Relaxed surfaces of Pt7Te (I4/mmm)

Miller indices refer to the conventional cell with roughly a = 3.9 Å, c = 36.0 Å. A slab's termination, or an adsorbate's site, needn't be the most stable one. Unless it was free, the lattice is the bulk crystal's, which may come from another functional.

A (001) slab (28 Pt and 4 Te atoms), relaxed in RPBE:
32
Lattice="3.9297 0 0 0 3.9297 0 0 0 47.754" pbc="T T F"
Te 1.965 1.965 5.201
Pt 1.965 0 6.978
Pt 0 1.965 6.978
Pt 1.965 1.965 9.024
Pt 0 0 9.167
Pt 1.965 0 11.149
Pt 0 1.965 11.149
Pt 0 0 13.186
Pt 1.965 1.965 13.186
Pt 1.965 0 15.223
Pt 0 1.965 15.223
Pt 0 0 17.206
Pt 1.965 1.965 17.349
Pt 1.965 0 19.396
Pt 0 1.965 19.396
Te 1.965 1.965 21.172
Te 0 0 26.582
Pt 1.965 0 28.358
Pt 0 1.965 28.358
Pt 0 0 30.405
Pt 1.965 1.965 30.548
Pt 1.965 0 32.531
Pt 0 1.965 32.531
Pt 0 0 34.568
Pt 1.965 1.965 34.568
Pt 1.965 0 36.605
Pt 0 1.965 36.605
Pt 1.965 1.965 38.587
Pt 0 0 38.73
Pt 1.965 0 40.776
Pt 0 1.965 40.776
Te 0 0 42.553

A (001) slab with H added as an adsorbate (1 H, 56 Pt and 8 Te atoms), relaxed in RPBE with the first 58 atoms held:
65
Lattice="3.9297 3.9297 0 -3.9297 3.9297 0 0 0 47.754" pbc="T T F"
Te -1.965 1.965 3.951
Te 1.965 1.965 3.951
Pt 0 1.965 5.728
Pt -1.965 3.93 5.728
Pt 1.965 3.93 5.728
Pt 0 5.894 5.728
Pt -1.965 1.965 7.774
Pt 1.965 1.965 7.774
Pt 0 0 7.917
Pt 0 3.93 7.917
Pt 0 1.965 9.899
Pt -1.965 3.93 9.899
Pt 1.965 3.93 9.899
Pt 0 5.894 9.899
Pt 0 0 11.936
Pt -1.965 1.965 11.936
Pt 1.965 1.965 11.936
Pt 0 3.93 11.936
Pt 0 1.965 13.973
Pt -1.965 3.93 13.973
Pt 1.965 3.93 13.973
Pt 0 5.894 13.973
Pt 0 0 15.956
Pt 0 3.93 15.956
Pt -1.965 1.965 16.099
Pt 1.965 1.965 16.099
Pt 0 1.965 18.146
Pt -1.965 3.93 18.146
Pt 1.965 3.93 18.146
Pt 0 5.894 18.146
Te -1.965 1.965 19.922
Te 1.965 1.965 19.922
Te 0 0 25.332
Te 0 3.93 25.332
Pt 0 1.965 27.108
Pt -1.965 3.93 27.108
Pt 1.965 3.93 27.108
Pt 0 5.894 27.108
Pt 0 0 29.155
Pt 0 3.93 29.155
Pt -1.965 1.965 29.298
Pt 1.965 1.965 29.298
Pt 0 1.965 31.281
Pt -1.965 3.93 31.281
Pt 1.965 3.93 31.281
Pt 0 5.894 31.281
Pt 0 0 33.318
Pt -1.965 1.965 33.318
Pt 1.965 1.965 33.318
Pt 0 3.93 33.318
Pt 0 1.965 35.355
Pt -1.965 3.93 35.355
Pt 1.965 3.93 35.355
Pt 0 5.894 35.355
Pt -1.965 1.965 37.337
Pt 1.965 1.965 37.337
Pt 0 0 37.48
Pt 0 3.93 37.48
H -1.965 1.965 39.238
Pt 0.026 1.965 39.579
Pt 1.965 3.904 39.579
Pt -1.965 3.955 39.579
Pt -0.026 5.894 39.579
Te 0 0 41.379
Te 0 3.93 41.379

A (001) slab with H added as an adsorbate (1 H, 56 Pt and 8 Te atoms), relaxed in RPBE with the first 58 atoms held:
65
Lattice="3.9297 3.9297 0 -3.9297 3.9297 0 0 0 47.754" pbc="T T F"
Te -1.965 1.965 3.951
Te 1.965 1.965 3.951
Pt 0 1.965 5.728
Pt -1.965 3.93 5.728
Pt 1.965 3.93 5.728
Pt 0 5.894 5.728
Pt -1.965 1.965 7.774
Pt 1.965 1.965 7.774
Pt 0 0 7.917
Pt 0 3.93 7.917
Pt 0 1.965 9.899
Pt -1.965 3.93 9.899
Pt 1.965 3.93 9.899
Pt 0 5.894 9.899
Pt 0 0 11.936
Pt -1.965 1.965 11.936
Pt 1.965 1.965 11.936
Pt 0 3.93 11.936
Pt 0 1.965 13.973
Pt -1.965 3.93 13.973
Pt 1.965 3.93 13.973
Pt 0 5.894 13.973
Pt 0 0 15.956
Pt 0 3.93 15.956
Pt -1.965 1.965 16.099
Pt 1.965 1.965 16.099
Pt 0 1.965 18.146
Pt -1.965 3.93 18.146
Pt 1.965 3.93 18.146
Pt 0 5.894 18.146
Te -1.965 1.965 19.922
Te 1.965 1.965 19.922
Te 0 0 25.332
Te 0 3.93 25.332
Pt 0 1.965 27.108
Pt -1.965 3.93 27.108
Pt 1.965 3.93 27.108
Pt 0 5.894 27.108
Pt 0 0 29.155
Pt 0 3.93 29.155
Pt -1.965 1.965 29.298
Pt 1.965 1.965 29.298
Pt 0 1.965 31.281
Pt -1.965 3.93 31.281
Pt 1.965 3.93 31.281
Pt 0 5.894 31.281
Pt 0 0 33.318
Pt -1.965 1.965 33.318
Pt 1.965 1.965 33.318
Pt 0 3.93 33.318
Pt 0 1.965 35.355
Pt -1.965 3.93 35.355
Pt 1.965 3.93 35.355
Pt 0 5.894 35.355
Pt -1.965 1.965 37.337
Pt 1.965 1.965 37.337
Pt 0 0 37.48
Pt 0 3.93 37.48
H -1.828 1.828 39.552
Pt 0.024 1.964 39.582
Pt -1.963 3.945 39.562
Pt 1.966 3.906 39.582
Pt -0.015 5.892 39.562
Te -3.906 3.906 41.38
Te -0.014 3.943 41.381

A (001) slab with O2H added as an adsorbate (1 H, 2 O, 56 Pt and 8 Te atoms), relaxed in RPBE with the first 58 atoms held:
67
Lattice="3.9297 3.9297 0 -3.9297 3.9297 0 0 0 47.754" pbc="T T F"
Te -1.965 1.965 3.951
Te 1.965 1.965 3.951
Pt 0 1.965 5.728
Pt -1.965 3.93 5.728
Pt 1.965 3.93 5.728
Pt 0 5.894 5.728
Pt -1.965 1.965 7.774
Pt 1.965 1.965 7.774
Pt 0 0 7.917
Pt 0 3.93 7.917
Pt 0 1.965 9.899
Pt -1.965 3.93 9.899
Pt 1.965 3.93 9.899
Pt 0 5.894 9.899
Pt 0 0 11.936
Pt -1.965 1.965 11.936
Pt 1.965 1.965 11.936
Pt 0 3.93 11.936
Pt 0 1.965 13.973
Pt -1.965 3.93 13.973
Pt 1.965 3.93 13.973
Pt 0 5.894 13.973
Pt 0 0 15.956
Pt 0 3.93 15.956
Pt -1.965 1.965 16.099
Pt 1.965 1.965 16.099
Pt 0 1.965 18.146
Pt -1.965 3.93 18.146
Pt 1.965 3.93 18.146
Pt 0 5.894 18.146
Te -1.965 1.965 19.922
Te 1.965 1.965 19.922
Te 0 0 25.332
Te 0 3.93 25.332
Pt 0 1.965 27.108
Pt -1.965 3.93 27.108
Pt 1.965 3.93 27.108
Pt 0 5.894 27.108
Pt 0 0 29.155
Pt 0 3.93 29.155
Pt -1.965 1.965 29.298
Pt 1.965 1.965 29.298
Pt 0 1.965 31.281
Pt -1.965 3.93 31.281
Pt 1.965 3.93 31.281
Pt 0 5.894 31.281
Pt 0 0 33.318
Pt -1.965 1.965 33.318
Pt 1.965 1.965 33.318
Pt 0 3.93 33.318
Pt 0 1.965 35.355
Pt -1.965 3.93 35.355
Pt 1.965 3.93 35.355
Pt 0 5.894 35.355
Pt -1.965 1.965 37.337
Pt 1.965 1.965 37.337
Pt 0 0 37.48
Pt 0 3.93 37.48
Pt -0.008 1.969 39.541
Pt -1.987 3.941 39.502
Pt 1.96 3.934 39.53
Pt -0.005 5.925 39.519
Te -0.029 3.974 41.286
Te -0.067 0.068 41.379
O 2.277 5.17 42.652
O 2.434 4.799 44.054
H -1.141 1.7 44.428
